Relaxed structures: P-6m2 MoP(0001) on R-3m Ba3P2O8(0001)

3 cells of MoP(0001) on 1 of Ba3P2O8(0001), with [1-100] along [1-210]; the film is strained by −0.3% and −0.3% in the plane and +0.3% along its normal. The learned potential PET-MAD placed the film on the substrate, for up to three pairs of terminations. DFT then relaxed up to 6 Å on each side of the interface, with the rest of the substrate held and the rest of the film rigid, and the same atoms of each slab alone.

The interface (9 Ba, 12 Mo, 24 O and 18 P atoms), relaxed in r2SCAN+rVV10:
63
Lattice="5.575 0 0 -2.7875 4.8281 0 0 0 46.08" pbc="T T F"
Ba -2.787 4.827 6.547
O 2.78 0.162 6.974
O 1.535 2.341 6.981
O 4.044 2.331 6.982
P 2.786 1.609 7.517
Ba 0.001 3.222 9.018
O 2.785 1.602 9.06
O -2.787 4.827 9.072
P 0 0 10.612
O 0 1.455 11.134
O -1.528 4.101 11.134
O 1.528 4.101 11.134
Ba 2.787 1.609 11.674
Ba 0 3.219 13.399
O 1.26 0.727 13.94
O 4.315 0.727 13.94
O 2.788 3.373 13.94
P 0 0 14.47
O 0 0 16.004
Ba 2.787 1.609 16.02
O 0 3.219 16.037
P 0 3.219 17.571
O -1.26 2.491 18.101
O 1.26 2.491 18.101
O 0 4.673 18.101
Ba 0 0 18.641
Ba 2.787 1.609 20.367
O -0.003 1.76 20.907
O -1.266 3.949 20.91
O 1.26 3.948 20.908
P -0.003 3.219 21.43
Ba 5.566 0.002 23.032
O 2.784 1.608 23.007
O -0.001 3.217 22.97
P 2.779 1.611 24.551
O 1.512 0.901 25.078
O 4.026 0.869 25.084
O 2.796 3.062 25.079
Ba -0.015 3.22 25.53
P 1.751 0.034 28.448
P 4.535 1.608 28.449
P 1.787 3.234 28.452
Mo 5.475 0.012 30.031
Mo 2.687 1.619 30.033
Mo -0.101 3.23 30.024
P 1.758 0.005 31.657
P 4.545 1.622 31.656
P 1.752 3.228 31.656
Mo 5.472 0.008 33.233
Mo 2.684 1.618 33.233
Mo -0.103 3.227 33.235
P 1.756 0.011 34.841
P 4.544 1.62 34.841
P 1.756 3.23 34.841
Mo 5.474 0.011 36.422
Mo 2.686 1.621 36.422
Mo -0.101 3.23 36.422
P 1.757 0.012 38.092
P 4.545 1.621 38.092
P 1.757 3.231 38.092
Mo 5.474 0.012 39.523
Mo 2.687 1.621 39.523
Mo -0.101 3.231 39.523

The strained slab of P-6m2 MoP(0001) alone (12 Mo and 12 P atoms), relaxed in r2SCAN+rVV10:
24
Lattice="5.575 0 0 -2.7875 4.8281 0 0 0 25.6" pbc="T T F"
P 1.747 0.02 7.252
P 4.535 1.629 7.252
P 1.747 3.238 7.252
Mo 5.462 0.015 8.844
Mo 2.674 1.624 8.844
Mo -0.114 3.234 8.844
P 1.744 0.013 10.471
P 4.531 1.623 10.471
P 1.744 3.232 10.471
Mo 5.46 0.012 12.05
Mo 2.672 1.622 12.05
Mo -0.115 3.231 12.05
P 1.745 0.015 13.657
P 4.532 1.625 13.657
P 1.745 3.234 13.657
Mo 5.462 0.015 15.238
Mo 2.674 1.625 15.238
Mo -0.113 3.234 15.238
P 1.745 0.016 16.907
P 4.533 1.625 16.907
P 1.745 3.235 16.907
Mo 5.463 0.016 18.339
Mo 2.675 1.625 18.339
Mo -0.112 3.235 18.339

The interface (9 Ba, 12 Mo, 24 O and 18 P atoms), relaxed in r2SCAN+rVV10:
63
Lattice="5.575 0 0 -2.7875 4.8281 0 0 0 46.08" pbc="T T F"
Ba -2.787 4.827 6.691
O 2.78 0.162 7.118
O 1.535 2.341 7.125
O 4.044 2.331 7.126
P 2.786 1.609 7.661
O 2.785 1.602 9.204
Ba 0.001 3.222 9.162
O -2.787 4.827 9.216
P 0 0 10.756
O 0 1.455 11.278
O -1.528 4.101 11.278
O 1.528 4.101 11.278
Ba 2.787 1.609 11.818
Ba 0 3.219 13.544
O 1.26 0.727 14.084
O 4.315 0.727 14.084
O 2.788 3.373 14.084
P 0 0 14.614
O 0 0 16.148
Ba 2.787 1.609 16.165
O 0 3.219 16.181
P 0 3.219 17.715
O -1.26 2.491 18.245
O 1.26 2.491 18.245
O 0 4.673 18.245
Ba 0 0 18.785
Ba 2.787 1.609 20.511
O 0 1.792 20.912
O -1.269 3.988 21.068
O 1.266 3.975 21.114
P -0.013 3.213 21.541
O -0.059 3.021 23.056
Ba 0.032 0.265 23.244
O 2.861 1.206 23.464
P 2.783 1.714 24.926
O 2.628 3.235 24.976
O 1.566 1.007 25.605
Ba 0.054 3.453 25.581
O 4.077 1.318 25.687
Mo 1.408 0.467 28.077
Mo 4.158 1.889 28.092
Mo 1.445 3.593 28.193
P 0.435 1.984 29.54
P 3.333 3.601 29.504
P 3.225 0.363 29.554
Mo 1.396 0.382 31.215
Mo 4.186 1.991 31.217
Mo 1.401 3.598 31.221
P 3.26 0.38 32.801
P 0.471 1.999 32.801
P 3.259 3.604 32.8
Mo 1.399 0.383 34.405
Mo 4.186 1.992 34.405
Mo 1.399 3.601 34.405
P 3.255 0.381 36.004
P 0.467 1.99 36.004
P 3.255 3.6 36.004
Mo 1.398 0.379 37.592
Mo 4.185 1.988 37.592
Mo 1.398 3.598 37.592
P 3.255 0.377 39.187
P 0.468 1.986 39.187
P 3.255 3.595 39.187

The strained slab of P-6m2 MoP(0001) alone (12 Mo and 12 P atoms), relaxed in r2SCAN+rVV10:
24
Lattice="5.575 0 0 -2.7875 4.8281 0 0 0 25.6" pbc="T T F"
Mo 1.429 0.461 7.29
Mo 4.216 2.07 7.29
Mo 1.429 3.68 7.29
P 3.285 0.458 8.687
P 0.498 2.067 8.687
P 3.285 3.677 8.687
Mo 1.43 0.464 10.37
Mo 4.218 2.073 10.37
Mo 1.43 3.682 10.37
P 3.29 0.465 11.952
P 0.502 2.075 11.952
P 3.29 3.684 11.952
Mo 1.429 0.462 13.557
Mo 4.217 2.072 13.557
Mo 1.429 3.681 13.557
P 3.286 0.461 15.156
P 0.498 2.07 15.156
P 3.286 3.68 15.156
Mo 1.428 0.459 16.744
Mo 4.216 2.068 16.744
Mo 1.428 3.677 16.744
P 3.286 0.456 18.339
P 0.498 2.066 18.339
P 3.286 3.675 18.339
